Relaxed surfaces of IrCoSnSTe2 (P21)

Miller indices refer to the conventional cell with roughly a = 6.2 Å, b = 6.2 Å, c = 6.2 Å, beta = 90.3°. A slab's termination, or an adsorbate's site, needn't be the most stable one. Unless it was free, the lattice is the bulk crystal's, which may come from another functional.

A (001) slab with C added as an adsorbate (1 C, 4 Co, 4 Ir, 4 S, 4 Sn and 8 Te atoms), relaxed in RPBE with the first 16 atoms held:
25
Lattice="6.2588 0 0 0 6.2666 0 0 0 25.3454" pbc="T T F"
Te 5.252 1.105 5.803
S 2.09 2.421 6.275
Ir 3.008 0.268 6.833
Co 0.075 3.114 6.797
Te 0.674 5.467 7.345
Sn 3.876 3.981 7.424
Te 3.931 0.939 9.098
Sn 0.848 2.402 9.186
Ir 6.205 6.175 9.835
Co 3.247 3.127 10.069
Te 2.351 5.384 10.622
S 5.467 3.837 10.659
Te 5.481 0.818 12.223
S 2.337 2.365 12.187
Co 0.118 3.075 12.776
Ir 3.075 0.027 13.01
Sn 3.971 3.823 13.622
Te 0.78 5.283 13.768
Sn 0.658 2.397 15.403
Te 3.653 0.852 15.494
Co 3.101 3.208 16.017
Ir 5.993 6.199 16.503
S 5.127 3.895 16.575
Te 2.155 5.214 17.165
C 5.79 0.765 17.998

A (001) slab with C added as an adsorbate (1 C, 4 Co, 4 Ir, 4 S, 4 Sn and 8 Te atoms), relaxed in RPBE with the first 16 atoms held:
25
Lattice="6.2588 0 0 0 6.2666 0 0 0 25.3454" pbc="T T F"
Te 5.252 1.105 5.803
S 2.09 2.421 6.275
Ir 3.008 0.268 6.833
Co 0.075 3.114 6.797
Te 0.674 5.467 7.345
Sn 3.876 3.981 7.424
Te 3.931 0.939 9.098
Sn 0.848 2.402 9.186
Ir 6.205 6.175 9.835
Co 3.247 3.127 10.069
Te 2.351 5.384 10.622
S 5.467 3.837 10.659
Te 5.481 0.818 12.223
S 2.337 2.365 12.187
Co 0.118 3.075 12.776
Ir 3.075 0.027 13.01
Sn 3.98 3.812 13.706
Te 0.81 5.25 13.746
Sn 0.633 2.109 15.301
Te 3.685 0.858 15.511
Ir 5.903 5.74 16.003
Co 3.137 3.166 16.105
C 6.197 3.725 16.673
S 4.665 4.086 17.352
Te 1.684 4.73 17.437

A (001) slab with C added as an adsorbate (1 C, 4 Co, 4 Ir, 4 S, 4 Sn and 8 Te atoms), relaxed in RPBE with the first 16 atoms held:
25
Lattice="6.2588 0 0 0 6.2666 0 0 0 25.3454" pbc="T T F"
Te 5.252 1.105 5.803
S 2.09 2.421 6.275
Ir 3.008 0.268 6.833
Co 0.075 3.114 6.797
Te 0.674 5.467 7.345
Sn 3.876 3.981 7.424
Te 3.931 0.939 9.098
Sn 0.848 2.402 9.186
Ir 6.205 6.175 9.835
Co 3.247 3.127 10.069
Te 2.351 5.384 10.622
S 5.467 3.837 10.659
Te 5.481 0.818 12.223
S 2.337 2.365 12.187
Co 0.118 3.075 12.776
Ir 3.075 0.027 13.01
Sn 3.943 3.775 13.736
Te 0.792 5.279 13.75
Sn 0.913 2.151 15.197
Te 3.838 0.701 15.474
Ir 6.161 5.871 16.135
Co 3.168 2.998 16.161
C 5.387 4.485 17.059
Te 2.188 5.084 17.157
S 4.884 3.069 17.668

A (001) slab (4 Co, 4 Ir, 4 S, 4 Sn and 8 Te atoms), relaxed in RPBE with the first 16 atoms held:
24
Lattice="6.2588 0 0 0 6.2666 0 0 0 25.3454" pbc="T T F"
Te 5.252 1.105 5.803
S 2.09 2.421 6.275
Ir 3.008 0.268 6.833
Co 0.075 3.114 6.797
Te 0.674 5.467 7.345
Sn 3.876 3.981 7.424
Te 3.931 0.939 9.098
Sn 0.848 2.402 9.186
Ir 6.205 6.175 9.835
Co 3.247 3.127 10.069
Te 2.351 5.384 10.622
S 5.467 3.837 10.659
Te 5.481 0.818 12.223
S 2.337 2.365 12.187
Co 0.118 3.075 12.776
Ir 3.075 0.027 13.01
Sn 3.978 3.799 13.659
Te 0.802 5.262 13.747
Sn 0.746 2.222 15.417
Te 3.804 0.735 15.5
Co 3.205 3.087 16.047
Ir 6.138 5.935 16.011
S 5.221 3.783 16.568
Te 2.122 5.095 17.041
